Relaxed point defects in CaTeO4 (Pbcn)

Each is one defect in a periodic cell, named by the atoms that it adds and removes. Nearby atoms may have rearranged, and its site needn't be the most stable one. Unless it was free, the lattice is the bulk crystal's, which may come from another functional.

One O vacancy (Ca16O63Te16, charge +2), loosely relaxed in r2SCAN:
95
Lattice="10.4663 0 0 5.2331 0 -10.0089 0 12.6887 0" pbc="T T T"
O 8.942 5.797 -9.651
O 14.102 5.835 -9.675
O 14.494 12.049 -9.743
O 9.414 12.145 -9.648
O 9.238 2.189 -9.365
O 9.025 8.547 -9.424
O 14.167 8.555 -9.432
O 14.943 2.295 -9.259
Te 5.067 0.637 -8.844
Te 10.45 0.932 -8.756
Ca 10.461 4.202 -8.752
Ca 5.193 4.459 -8.799
Te 7.89 7.257 -8.751
Te 13.024 7.263 -8.768
Ca 7.897 10.507 -8.754
Ca 12.969 10.476 -8.697
O 11.639 2.2 -8.131
O 6.73 8.528 -8.077
O 11.862 8.522 -8.085
O 6.823 5.786 -7.874
O 12.001 5.79 -7.869
O 11.509 12.16 -7.867
O 6.352 12.295 -7.85
O 4.151 0.556 -7.175
O 14.109 6.914 -7.171
O 9.414 0.592 -7.117
O 8.928 6.866 -7.139
O 3.752 4.179 -6.955
O 4.16 10.539 -7.009
O 8.999 4.096 -6.913
O 9.299 10.528 -6.89
Ca 13.054 2.206 -6.254
Te 7.855 5.399 -6.266
Te 13.06 5.449 -6.26
Ca 5.242 8.461 -6.275
Ca 10.45 8.496 -6.229
Te 5.252 11.777 -6.203
Te 10.469 11.8 -6.249
Ca 7.978 2.152 -6.004
O 6.672 4.091 -5.673
O 11.921 4.161 -5.58
O 6.439 10.508 -5.633
O 11.647 10.529 -5.615
O 6.261 0.59 -5.395
O 11.531 0.595 -5.359
O 6.77 6.842 -5.379
O 12.011 6.903 -5.349
O 3.659 5.796 -4.657
O 8.874 5.738 -4.637
O 4.175 12.127 -4.646
O 9.429 12.173 -4.621
O 8.969 8.502 -4.451
O 4.07 2.191 -4.444
O 3.763 8.532 -4.443
O 9.331 2.221 -4.268
Ca 5.202 4.22 -3.81
Te 7.819 7.231 -3.773
Ca 2.638 10.495 -3.772
Ca 7.846 10.498 -3.781
Te 5.22 0.936 -3.747
Te 10.522 0.917 -3.732
Ca 10.496 4.232 -3.702
Te 2.617 7.258 -3.746
O 6.413 2.219 -3.162
O 11.667 2.181 -3.051
O 6.662 8.517 -3.128
O 11.936 8.536 -3.065
O 6.767 5.756 -2.875
O 11.581 12.106 -2.868
O 6.288 12.162 -2.884
O 1.566 5.789 -2.83
O 8.864 6.885 -2.158
O 9.458 0.507 -2.119
O 4.185 0.589 -2.142
O 3.684 6.897 -2.147
O 9.35 10.401 -2.027
O 3.776 4.143 -1.93
O 9.012 4.156 -1.865
O 4.073 10.531 -1.917
Ca 7.825 2.177 -1.363
Te 10.474 11.668 -1.352
Ca 2.644 2.167 -1.26
Te 7.808 5.431 -1.259
Ca 5.226 8.506 -1.277
Te 5.241 11.794 -1.254
Te 2.645 5.429 -1.239
Ca 10.448 8.399 -1.23
O 6.702 4.117 -0.577
O 6.407 10.523 -0.606
O 1.511 4.142 -0.522
O 1.088 10.452 -0.51
O 6.273 0.6 -0.374
O 6.74 6.885 -0.37
O 1.017 0.479 -0.331
O 1.575 6.88 -0.332

One Ca vacancy (Ca15O64Te16, charge -2), loosely relaxed in r2SCAN:
95
Lattice="10.4663 0 0 5.2331 0 -10.0089 0 12.6887 0" pbc="T T T"
O 8.898 5.78 -9.656
O 14.135 5.82 -9.667
O 14.673 12.039 -9.647
O 9.408 12.14 -9.646
O 9.333 2.205 -9.453
O 14.418 2.036 -9.399
O 8.993 8.522 -9.419
O 14.227 8.559 -9.427
Te 5.232 0.924 -8.759
Te 10.464 0.928 -8.76
Ca 10.463 4.215 -8.76
Te 7.828 7.237 -8.753
Te 13.103 7.239 -8.768
Ca 7.844 10.522 -8.779
Ca 13.09 10.524 -8.743
O 6.509 2.038 -8.119
O 11.595 2.206 -8.067
O 11.936 8.524 -8.102
O 6.702 8.558 -8.095
O 6.793 5.822 -7.852
O 12.031 5.782 -7.864
O 6.26 12.038 -7.875
O 11.522 12.14 -7.875
O 9.406 0.562 -7.154
O 4.192 0.529 -7.12
O 8.923 6.914 -7.148
O 14.121 6.929 -7.136
O 9.004 4.161 -6.941
O 4.057 10.474 -6.885
O 9.323 10.502 -6.944
O 3.79 4.141 -6.778
Ca 7.824 2.184 -6.277
Ca 13.123 2.196 -6.3
Te 7.836 5.432 -6.278
Ca 5.228 8.47 -6.27
Ca 10.469 8.486 -6.273
Te 5.235 11.756 -6.26
Te 10.467 11.785 -6.266
Te 13.093 5.43 -6.246
O 11.879 4.198 -5.569
O 6.375 10.474 -5.567
O 11.617 10.503 -5.599
O 6.755 4.153 -5.515
O 6.302 0.539 -5.355
O 11.519 0.561 -5.375
O 6.786 6.91 -5.354
O 12.036 6.936 -5.374
O 8.909 5.806 -4.663
O 9.407 12.124 -4.66
O 3.672 5.84 -4.623
O 4.191 12.117 -4.629
O 4.076 2.174 -4.424
O 9.312 2.184 -4.432
O 8.987 8.542 -4.441
O 3.77 8.574 -4.415
Te 5.235 0.909 -3.755
Te 10.46 0.91 -3.756
Ca 5.221 4.204 -3.793
Te 2.615 7.285 -3.756
Te 7.848 7.251 -3.753
Ca 2.616 10.549 -3.754
Ca 7.85 10.525 -3.755
Ca 10.473 4.204 -3.719
O 6.384 2.184 -3.081
O 11.619 2.176 -3.089
O 6.712 8.543 -3.068
O 11.927 8.573 -3.095
O 1.559 5.839 -2.888
O 6.291 12.124 -2.852
O 11.506 12.119 -2.882
O 6.787 5.804 -2.848
O 9.396 0.538 -2.156
O 8.913 6.908 -2.156
O 4.177 0.56 -2.137
O 3.659 6.935 -2.137
O 8.941 4.15 -1.996
O 3.817 4.194 -1.945
O 4.081 10.502 -1.912
O 9.325 10.474 -1.946
Te 2.605 5.426 -1.265
Te 10.465 11.754 -1.252
Ca 2.573 2.195 -1.214
Ca 7.872 2.182 -1.234
Te 7.861 5.43 -1.233
Ca 5.229 8.486 -1.239
Ca 10.47 8.471 -1.24
Te 5.231 11.785 -1.246
O 1.44 4.139 -0.732
O 6.694 4.159 -0.57
O 1.177 10.474 -0.626
O 6.376 10.504 -0.567
O 1.037 0.53 -0.391
O 6.29 0.563 -0.357
O 1.575 6.926 -0.375
O 6.773 6.913 -0.363

One Ca vacancy (Ca15O64Te16, charge -1, atomic moments summing to 0.8 μB), loosely relaxed in r2SCAN:
95
Lattice="10.4663 0 0 5.2331 0 -10.0089 0 12.6887 0" pbc="T T T"
O 8.895 5.773 -9.659
O 14.128 5.812 -9.664
O 9.409 12.144 -9.649
O 14.653 12.071 -9.646
O 14.436 2.069 -9.379
O 9.326 2.204 -9.446
O 8.993 8.514 -9.424
O 14.229 8.557 -9.425
Te 5.231 0.895 -8.759
Te 10.465 0.928 -8.76
Ca 10.465 4.209 -8.759
Te 13.1 7.24 -8.78
Ca 7.853 10.518 -8.785
Te 7.83 7.239 -8.742
Ca 13.08 10.519 -8.735
O 6.491 2.07 -8.141
O 11.604 2.205 -8.075
O 11.937 8.514 -8.097
O 6.7 8.556 -8.096
O 6.802 5.813 -7.856
O 12.035 5.775 -7.86
O 6.277 12.07 -7.876
O 11.522 12.145 -7.872
O 9.409 0.568 -7.152
O 4.199 0.531 -7.125
O 8.929 6.906 -7.147
O 14.126 6.914 -7.14
O 9.015 4.155 -6.929
O 4.074 10.479 -6.9
O 9.319 10.507 -6.945
O 3.767 4.134 -6.74
Ca 7.839 2.181 -6.26
Ca 13.108 2.154 -6.295
Te 7.843 5.427 -6.277
Ca 5.237 8.473 -6.272
Ca 10.458 8.498 -6.275
Te 5.242 11.755 -6.252
Te 10.464 11.785 -6.264
Te 13.08 5.468 -6.241
O 11.909 4.189 -5.57
O 6.387 10.475 -5.574
O 11.619 10.505 -5.601
O 6.747 4.145 -5.534
O 6.303 0.541 -5.361
O 11.518 0.562 -5.37
O 6.787 6.898 -5.357
O 12.024 6.94 -5.367
O 8.909 5.792 -4.659
O 9.405 12.129 -4.656
O 3.664 5.848 -4.625
O 4.192 12.118 -4.634
O 4.076 2.174 -4.431
O 9.314 2.192 -4.421
O 8.991 8.533 -4.437
O 3.768 8.581 -4.426
Te 5.236 0.908 -3.757
Te 10.459 0.909 -3.754
Ca 5.222 4.202 -3.809
Te 7.85 7.244 -3.755
Te 2.614 7.305 -3.754
Ca 7.85 10.521 -3.756
Ca 2.616 10.558 -3.754
Ca 10.473 4.201 -3.705
O 6.38 2.193 -3.092
O 11.62 2.175 -3.082
O 6.709 8.533 -3.073
O 11.928 8.582 -3.083
O 1.565 5.847 -2.885
O 6.79 5.791 -2.854
O 6.293 12.13 -2.855
O 11.506 12.12 -2.877
O 9.394 0.541 -2.15
O 8.912 6.896 -2.154
O 4.179 0.561 -2.141
O 3.673 6.939 -2.142
O 8.951 4.142 -1.978
O 3.783 4.184 -1.94
O 4.081 10.504 -1.909
O 9.312 10.476 -1.938
Ca 7.855 2.18 -1.253
Te 2.616 5.468 -1.268
Te 10.456 11.755 -1.26
Ca 2.588 2.145 -1.217
Te 7.855 5.425 -1.235
Ca 5.242 8.498 -1.237
Ca 10.46 8.473 -1.239
Te 5.236 11.784 -1.248
O 1.457 4.131 -0.766
O 6.68 4.153 -0.583
O 1.158 10.48 -0.611
O 6.382 10.507 -0.567
O 1.031 0.531 -0.385
O 6.288 0.568 -0.36
O 1.568 6.913 -0.37
O 6.768 6.905 -0.365

One interstitial Te atom (Ca16O64Te17, charge +6), loosely relaxed in r2SCAN:
97
Lattice="10.4663 0 0 5.2331 0 -10.0089 0 12.6887 0" pbc="T T T"
O 14.141 5.951 -9.672
O 14.647 12.142 -9.686
O 8.878 5.277 -9.554
O 9.361 12.27 -9.642
O 14.595 2.206 -9.422
O 9.136 2.437 -9.436
O 9.09 8.341 -9.393
O 14.25 8.638 -9.412
Te 5.194 0.852 -8.813
Te 7.848 3.64 -8.757
Ca 4.748 4.249 -8.784
Te 7.848 7.193 -8.761
Te 13.081 7.382 -8.76
Ca 7.852 10.578 -8.76
Ca 13.084 10.593 -8.759
Te 10.503 0.852 -8.701
Ca 10.952 4.251 -8.734
O 11.568 2.207 -8.095
O 6.561 2.437 -8.079
O 6.604 8.34 -8.128
O 11.912 8.639 -8.108
O 6.819 5.278 -7.963
O 6.338 12.268 -7.875
O 12.021 5.953 -7.844
O 11.52 12.142 -7.831
O 9.388 0.621 -7.16
O 4.24 0.674 -7.152
O 8.811 6.669 -7.177
O 8.859 3.927 -7.149
O 14.139 6.942 -7.134
O 9.303 10.535 -6.952
O 4.07 10.553 -6.971
O 3.686 4.188 -6.852
Ca 10.473 8.523 -6.305
Te 5.227 11.784 -6.265
Te 13.034 5.53 -6.227
Ca 5.175 8.549 -6.217
Te 10.448 11.771 -6.212
Ca 13.036 2.194 -6.113
Te 7.753 5.365 -6.131
Ca 7.866 1.909 -5.865
O 11.782 4.27 -5.706
O 6.426 10.502 -5.712
O 6.775 3.977 -5.498
O 11.554 10.495 -5.493
O 6.261 0.504 -5.356
O 11.474 0.58 -5.379
O 6.703 6.798 -5.412
O 12.021 6.991 -5.301
O 8.917 5.745 -4.703
O 4.171 12.113 -4.657
O 9.338 12.243 -4.666
O 3.627 5.797 -4.596
O 8.927 8.514 -4.578
O 4.032 2.156 -4.32
O 9.284 2.277 -4.259
O 3.828 8.571 -4.333
Te 5.232 0.869 -3.755
Te 10.466 0.95 -3.755
Ca 5.232 4.152 -3.754
Ca 10.465 4.242 -3.754
Te 7.817 7.307 -3.774
Ca 7.845 10.563 -3.817
Te 2.651 7.308 -3.734
Ca 2.619 10.562 -3.691
O 6.433 2.156 -3.191
O 11.647 2.278 -3.249
O 6.64 8.571 -3.175
O 6.839 5.797 -2.913
O 1.541 8.514 -2.928
O 1.551 5.743 -2.806
O 6.294 12.115 -2.85
O 11.595 12.244 -2.842
O 4.204 0.506 -2.151
O 8.911 6.991 -2.206
O 9.458 0.58 -2.129
O 3.764 6.795 -2.096
O 3.69 3.974 -2.01
O 9.378 10.495 -2.016
O 9.148 4.27 -1.801
O 4.039 10.505 -1.795
Ca 2.596 1.907 -1.641
Ca 7.893 2.194 -1.396
Te 2.712 5.363 -1.377
Te 7.895 5.531 -1.281
Ca 5.29 8.551 -1.292
Te 10.484 11.771 -1.297
Ca 10.459 8.524 -1.202
Te 5.24 11.785 -1.243
O 6.778 4.188 -0.659
O 1.164 10.535 -0.555
O 6.397 10.554 -0.537
O 6.223 0.676 -0.354
O 1.607 3.925 -0.359
O 6.788 6.942 -0.375
O 1.076 0.621 -0.346
O 1.652 6.667 -0.334

O in place of one Ca atom (Ca15O65Te16, charge +2, atomic moments summing to 1.7 μB), loosely relaxed in r2SCAN:
96
Lattice="10.4663 0 0 5.2331 0 -10.0089 0 12.6887 0" pbc="T T T"
O 8.871 5.752 -9.659
O 14.104 5.855 -9.652
O 9.407 12.18 -9.649
O 14.636 12.277 -9.599
O 9.354 2.216 -9.441
O 8.998 8.475 -9.426
O 14.246 8.598 -9.389
O 14.504 2.174 -9.299
O 14.763 3.525 -8.756
Te 13.077 7.294 -8.834
Ca 7.898 10.502 -8.836
Te 5.415 0.814 -8.655
Te 10.477 0.932 -8.736
Ca 10.434 4.18 -8.745
Te 7.825 7.24 -8.702
Ca 13.08 10.583 -8.723
O 6.538 2.105 -8.097
O 11.642 2.2 -8.057
O 6.693 8.564 -8.1
O 11.96 8.525 -8.04
O 6.798 5.801 -7.855
O 11.994 5.791 -7.858
O 6.336 11.999 -7.821
O 11.508 12.148 -7.827
O 14.305 3.628 -7.562
O 14.146 6.837 -7.163
O 4.275 0.541 -7.113
O 9.41 0.601 -7.127
O 8.928 6.892 -7.133
O 9.033 4.155 -6.862
O 4.072 10.491 -6.886
O 9.248 10.542 -6.925
Te 7.833 5.424 -6.253
Ca 5.263 8.476 -6.276
Ca 10.367 8.567 -6.292
Ca 13.064 1.937 -6.2
Ca 7.859 2.183 -6.189
Te 12.949 5.673 -6.224
Te 5.256 11.716 -6.19
Te 10.41 11.796 -6.235
O 12.239 4.09 -5.688
O 6.672 4.164 -5.559
O 11.549 10.507 -5.562
O 6.356 10.426 -5.493
O 6.8 6.911 -5.354
O 6.327 0.508 -5.344
O 11.497 0.534 -5.323
O 11.917 6.979 -5.309
O 3.648 5.859 -4.698
O 8.899 5.781 -4.63
O 4.164 12.166 -4.635
O 9.366 12.176 -4.615
O 4.126 2.22 -4.47
O 3.735 8.598 -4.471
O 9.331 2.243 -4.376
O 9.022 8.543 -4.385
Te 5.252 0.928 -3.764
Ca 2.592 10.623 -3.751
Te 10.451 0.931 -3.725
Ca 5.25 4.217 -3.747
Ca 10.457 4.199 -3.664
Te 7.856 7.259 -3.747
Te 2.615 7.369 -3.709
Ca 7.844 10.53 -3.717
O 6.392 2.227 -3.116
O 11.658 2.183 -3.097
O 6.7 8.529 -3.067
O 11.963 8.628 -2.997
O 6.794 5.783 -2.851
O 1.588 5.88 -2.887
O 11.479 12.139 -2.829
O 6.3 12.162 -2.846
O 4.2 0.594 -2.155
O 3.733 6.926 -2.167
O 9.412 0.62 -2.093
O 8.905 6.897 -2.131
O 3.643 4.145 -1.908
O 8.991 4.141 -1.895
O 4.067 10.543 -1.897
O 9.225 10.55 -1.833
Ca 7.779 2.175 -1.319
Te 2.624 5.562 -1.258
Ca 2.643 2.036 -1.22
Te 7.847 5.44 -1.243
Ca 10.422 8.529 -1.227
Ca 5.253 8.555 -1.24
Te 5.244 11.807 -1.238
Te 10.422 11.806 -1.229
O 1.485 4.102 -0.868
O 6.675 4.168 -0.581
O 1.085 10.523 -0.545
O 6.375 10.523 -0.545
O 1.542 6.901 -0.362
O 6.744 6.932 -0.371
O 1.072 0.554 -0.34
O 6.306 0.576 -0.339

O in place of one Ca atom (Ca15O65Te16, charge -2, atomic moments summing to 1.7 μB), loosely relaxed in r2SCAN:
96
Lattice="10.4663 0 0 5.2331 0 -10.0089 0 12.6887 0" pbc="T T T"
O 14.699 11.983 -9.664
O 8.847 5.78 -9.591
O 14.083 5.868 -9.624
O 14.092 8.646 -9.603
O 9.396 12.19 -9.646
O 14.504 1.975 -9.493
O 9.354 2.256 -9.42
O 8.961 8.53 -9.413
Te 5.271 0.838 -8.802
Te 13.025 7.357 -8.792
Ca 7.841 10.519 -8.819
Ca 13.056 10.559 -8.762
Te 10.469 0.956 -8.75
Ca 10.469 4.273 -8.746
Te 7.8 7.26 -8.722
O 6.615 1.911 -8.201
O 5.028 3.928 -8.15
O 11.818 8.651 -8.201
O 11.628 2.214 -8.052
O 6.68 8.583 -8.066
O 11.912 5.95 -7.883
O 6.233 11.975 -7.867
O 11.5 12.154 -7.865
O 6.777 5.845 -7.801
O 4.197 0.536 -7.16
O 4.416 3.531 -7.157
O 14.081 7.234 -7.235
O 9.402 0.582 -7.146
O 8.897 6.936 -7.117
O 9.279 10.501 -6.954
O 8.995 4.172 -6.904
O 3.995 10.497 -6.842
Ca 7.827 2.194 -6.268
Te 13.074 5.439 -6.272
Ca 10.491 8.466 -6.273
Te 10.422 11.773 -6.268
Ca 13.03 2.05 -6.209
Te 7.835 5.452 -6.24
Ca 5.215 8.488 -6.226
Te 5.196 11.763 -6.241
O 11.943 4.076 -5.589
O 11.577 10.499 -5.598
O 6.715 4.173 -5.506
O 6.32 10.495 -5.514
O 11.484 0.542 -5.366
O 6.27 0.567 -5.377
O 6.788 6.923 -5.325
O 12.062 6.869 -5.336
O 9.366 12.128 -4.665
O 8.91 5.811 -4.638
O 4.129 12.191 -4.635
O 4.094 2.259 -4.459
O 3.724 5.843 -4.497
O 9.299 2.185 -4.404
O 8.981 8.557 -4.44
O 3.796 8.569 -4.346
Te 5.217 0.956 -3.773
Ca 2.605 10.516 -3.773
Te 10.437 0.89 -3.744
Ca 10.486 4.202 -3.715
Te 2.66 7.249 -3.703
Te 7.853 7.271 -3.729
Ca 7.818 10.533 -3.739
Ca 5.251 4.252 -3.643
O 11.611 2.148 -3.074
O 6.389 2.208 -3.095
O 11.922 8.532 -3.116
O 6.705 8.558 -3.057
O 11.493 12.088 -2.918
O 6.253 12.167 -2.876
O 1.551 5.815 -2.842
O 6.804 5.817 -2.838
O 9.388 0.507 -2.15
O 4.168 0.634 -2.144
O 8.92 6.918 -2.148
O 8.949 4.183 -1.967
O 3.63 6.948 -2.034
O 9.327 10.446 -1.992
O 3.78 4.183 -1.854
O 4.042 10.561 -1.904
Ca 7.885 2.197 -1.261
Ca 10.458 8.446 -1.256
Te 10.472 11.702 -1.287
Te 5.206 11.839 -1.258
Te 2.565 5.432 -1.204
Te 7.858 5.467 -1.204
Ca 5.218 8.532 -1.217
Ca 2.536 2.202 -1.129
O 1.4 4.141 -0.666
O 1.185 10.42 -0.672
O 6.696 4.163 -0.574
O 6.366 10.566 -0.608
O 1.075 0.438 -0.423
O 6.278 0.607 -0.36
O 6.733 6.93 -0.403
O 1.527 6.92 -0.323

O in place of one Ca atom (Ca15O65Te16, charge -4), loosely relaxed in r2SCAN:
96
Lattice="10.4663 0 0 5.2331 0 -10.0089 0 12.6887 0" pbc="T T T"
O 14.157 5.905 -9.741
O 14.042 8.677 -9.725
O 14.702 12.037 -9.652
O 14.464 2.017 -9.579
O 8.895 5.796 -9.634
O 9.444 12.089 -9.605
O 9.337 2.18 -9.487
O 8.953 8.543 -9.436
Te 10.465 0.923 -8.757
Te 5.233 0.966 -8.792
Ca 10.544 4.272 -8.77
Te 7.812 7.245 -8.751
Te 13.065 7.346 -8.834
Ca 7.828 10.513 -8.761
Ca 13.095 10.539 -8.765
O 11.849 8.644 -8.224
O 6.489 2.085 -8.125
O 11.593 2.191 -8.063
O 6.702 8.568 -8.066
O 11.97 5.944 -8.022
O 6.276 12.097 -7.878
O 11.523 12.135 -7.851
O 6.806 5.808 -7.836
O 14.161 3.65 -7.443
O 14.218 7.329 -7.387
O 4.169 0.543 -7.166
O 9.391 0.552 -7.153
O 8.935 6.929 -7.167
O 9.039 4.156 -6.98
O 4.076 10.498 -6.921
O 9.312 10.481 -6.945
Ca 7.814 2.197 -6.296
Te 13.236 5.277 -6.332
Te 7.891 5.436 -6.294
Ca 10.558 8.424 -6.297
Te 5.224 11.788 -6.282
Te 10.447 11.759 -6.263
Ca 13.066 2.1 -6.181
Ca 5.21 8.484 -6.21
O 4.195 3.704 -6.007
O 11.912 4.09 -5.647
O 6.398 10.545 -5.582
O 11.604 10.501 -5.573
O 6.88 4.149 -5.462
O 11.476 0.54 -5.363
O 6.214 0.613 -5.362
O 6.816 6.902 -5.384
O 12.039 6.975 -5.302
O 8.974 5.845 -4.709
O 9.371 12.115 -4.664
O 4.168 12.09 -4.641
O 8.976 8.573 -4.49
O 9.265 2.174 -4.441
O 3.791 5.942 -4.432
O 3.775 8.656 -4.364
O 3.852 2.058 -4.107
Ca 5.183 4.213 -3.857
Te 10.418 0.909 -3.761
Ca 10.517 4.247 -3.798
Te 2.637 7.296 -3.767
Te 7.864 7.26 -3.79
Ca 7.846 10.51 -3.751
Te 5.183 0.872 -3.71
Ca 2.596 10.524 -3.7
O 6.343 2.167 -3.098
O 11.55 2.197 -3.096
O 6.703 8.542 -3.115
O 11.954 8.58 -3.038
O 1.561 5.823 -2.856
O 6.826 5.796 -2.907
O 6.281 12.11 -2.861
O 11.509 12.152 -2.888
O 9.376 0.531 -2.163
O 8.947 6.924 -2.228
O 4.179 0.481 -2.062
O 8.96 4.18 -2.05
O 3.603 7.007 -2.04
O 9.371 10.498 -2.001
O 3.868 4.234 -1.923
O 4.092 10.472 -1.88
Ca 2.637 2.223 -1.337
Ca 7.863 2.217 -1.312
Te 2.622 5.452 -1.263
Te 7.88 5.464 -1.263
Ca 10.47 8.46 -1.26
Te 10.484 11.764 -1.254
Ca 5.231 8.466 -1.239
Te 5.246 11.75 -1.222
O 1.511 4.115 -0.712
O 6.737 4.158 -0.604
O 1.2 10.488 -0.635
O 6.433 10.493 -0.611
O 6.766 6.925 -0.483
O 1.069 0.541 -0.405
O 6.307 0.541 -0.348
O 1.529 6.905 -0.33

O in place of one Ca atom (Ca15O65Te16, charge -1, atomic moments summing to 0.8 μB), loosely relaxed in r2SCAN:
96
Lattice="10.4663 0 0 5.2331 0 -10.0089 0 12.6887 0" pbc="T T T"
O 8.885 5.768 -9.653
O 14.132 5.833 -9.685
O 14.651 12.061 -9.641
O 9.397 12.156 -9.648
O 9.352 2.22 -9.451
O 14.456 2.069 -9.405
O 9.008 8.52 -9.416
O 14.246 8.573 -9.42
Te 5.248 0.924 -8.77
Te 10.465 0.928 -8.756
Ca 10.447 4.204 -8.777
Te 7.837 7.243 -8.754
Te 13.104 7.254 -8.815
Ca 7.833 10.524 -8.811
Ca 13.078 10.541 -8.739
O 6.587 1.991 -8.176
O 11.604 2.201 -8.052
O 11.953 8.506 -8.086
O 6.699 8.555 -8.104
O 6.812 5.825 -7.86
O 12.042 5.758 -7.878
O 6.245 12.023 -7.879
O 11.507 12.137 -7.866
O 4.721 4.199 -7.746
O 9.401 0.571 -7.151
O 14.135 6.885 -7.157
O 4.205 0.552 -7.124
O 8.933 6.913 -7.149
O 9.282 10.507 -6.958
O 9.022 4.162 -6.91
O 4.033 10.491 -6.865
O 3.817 4.055 -6.792
Ca 7.823 2.185 -6.274
Te 7.846 5.442 -6.278
Ca 5.244 8.493 -6.275
Ca 10.424 8.518 -6.295
Te 5.232 11.764 -6.258
Te 10.429 11.777 -6.268
Ca 13.053 2.044 -6.225
Te 13.013 5.559 -6.228
O 12.026 4.14 -5.591
O 6.355 10.476 -5.553
O 11.578 10.49 -5.607
O 6.713 4.176 -5.549
O 6.302 0.543 -5.357
O 11.495 0.528 -5.362
O 6.799 6.924 -5.365
O 12.002 6.965 -5.352
O 3.671 5.833 -4.666
O 8.907 5.801 -4.655
O 9.372 12.127 -4.663
O 4.171 12.153 -4.639
O 4.104 2.212 -4.447
O 9.32 2.194 -4.431
O 3.772 8.564 -4.429
O 8.998 8.553 -4.434
Te 5.236 0.922 -3.758
Te 7.853 7.265 -3.763
Ca 2.606 10.568 -3.782
Te 10.437 0.894 -3.747
Ca 5.251 4.206 -3.722
Ca 10.486 4.186 -3.701
Te 2.629 7.307 -3.712
Ca 7.831 10.535 -3.746
O 6.391 2.193 -3.082
O 11.628 2.153 -3.108
O 6.706 8.544 -3.076
O 11.94 8.591 -3.076
O 1.573 5.845 -2.91
O 6.79 5.812 -2.861
O 6.275 12.132 -2.856
O 11.471 12.095 -2.889
O 9.375 0.536 -2.152
O 8.91 6.911 -2.159
O 4.174 0.584 -2.141
O 3.683 6.921 -2.138
O 8.94 4.149 -2
O 3.796 4.179 -1.923
O 4.06 10.518 -1.917
O 9.287 10.467 -1.928
Te 2.592 5.42 -1.254
Te 7.857 5.437 -1.255
Ca 10.468 8.477 -1.25
Ca 2.547 2.179 -1.172
Ca 7.87 2.174 -1.222
Ca 5.225 8.511 -1.248
Te 10.438 11.743 -1.249
Te 5.216 11.797 -1.25
O 1.391 4.147 -0.772
O 6.691 4.171 -0.585
O 1.148 10.461 -0.628
O 6.357 10.512 -0.566
O 1.03 0.505 -0.409
O 6.286 0.566 -0.353
O 1.584 6.93 -0.385
O 6.768 6.93 -0.379

O in place of one Ca atom (Ca15O65Te16, charge -3, atomic moments summing to 0.9 μB), loosely relaxed in r2SCAN:
96
Lattice="10.4663 0 0 5.2331 0 -10.0089 0 12.6887 0" pbc="T T T"
O 14.104 5.905 -9.668
O 8.858 5.804 -9.627
O 14.092 8.672 -9.618
O 14.63 12.1 -9.638
O 9.397 12.183 -9.621
O 14.565 2.151 -9.521
O 9.486 2.283 -9.507
O 8.927 8.553 -9.45
Te 5.323 1.048 -8.765
Te 10.502 0.954 -8.752
Ca 10.501 4.287 -8.775
Te 7.788 7.264 -8.752
Te 13.036 7.374 -8.807
Ca 7.792 10.55 -8.82
Ca 13.066 10.592 -8.782
O 6.993 1.827 -8.604
O 11.827 8.658 -8.201
O 6.662 8.581 -8.09
O 11.669 2.2 -8.048
O 11.948 5.949 -7.923
O 6.249 12.101 -7.851
O 11.501 12.144 -7.852
O 6.79 5.835 -7.81
O 14.108 7.248 -7.264
O 4.141 0.536 -7.182
O 9.407 0.608 -7.164
O 5.449 2.831 -7.193
O 8.914 6.974 -7.159
O 9.269 10.503 -6.984
O 9.03 4.21 -6.943
O 4.011 10.493 -6.894
O 4.446 3.34 -6.489
Ca 7.75 2.247 -6.378
Te 13.16 5.412 -6.344
Te 7.885 5.493 -6.255
Ca 10.506 8.47 -6.269
Te 5.164 11.797 -6.278
Te 10.394 11.778 -6.273
Ca 5.213 8.517 -6.233
Ca 13.005 2.026 -6.147
O 11.997 4.103 -5.607
O 6.316 10.539 -5.559
O 11.544 10.501 -5.59
O 6.207 0.601 -5.364
O 6.873 4.231 -5.386
O 12.103 6.863 -5.404
O 6.816 6.966 -5.361
O 11.445 0.519 -5.349
O 8.982 5.901 -4.674
O 9.305 12.127 -4.698
O 3.759 5.867 -4.558
O 4.104 12.151 -4.641
O 9.265 2.188 -4.48
O 3.768 8.603 -4.374
O 8.972 8.614 -4.444
O 3.954 2.179 -4.274
Ca 10.485 4.196 -3.772
Te 2.649 7.251 -3.768
Te 7.856 7.302 -3.756
Ca 7.788 10.556 -3.753
Te 5.172 0.918 -3.731
Te 10.366 0.894 -3.749
Ca 5.231 4.215 -3.73
Ca 2.543 10.53 -3.733
O 11.889 8.511 -3.161
O 11.54 2.148 -3.068
O 6.343 2.18 -3.066
O 6.686 8.573 -3.082
O 1.57 5.801 -2.899
O 6.811 5.839 -2.872
O 6.215 12.124 -2.867
O 11.38 12.077 -2.916
O 9.273 0.525 -2.192
O 8.921 6.953 -2.172
O 4.146 0.568 -2.091
O 3.618 6.961 -2.087
O 8.949 4.203 -2.015
O 9.24 10.473 -1.95
O 3.808 4.203 -1.88
O 4.011 10.528 -1.878
Ca 10.45 8.484 -1.273
Ca 7.861 2.218 -1.249
Te 2.579 5.438 -1.246
Te 7.869 5.486 -1.239
Ca 5.196 8.512 -1.238
Te 10.372 11.749 -1.241
Te 5.186 11.801 -1.229
Ca 2.505 2.181 -1.049
O 1.405 4.164 -0.702
O 1.105 10.458 -0.65
O 6.711 4.191 -0.592
O 6.338 10.515 -0.594
O 0.974 0.478 -0.492
O 1.523 6.929 -0.359
O 6.744 6.949 -0.426
O 6.312 0.549 -0.35
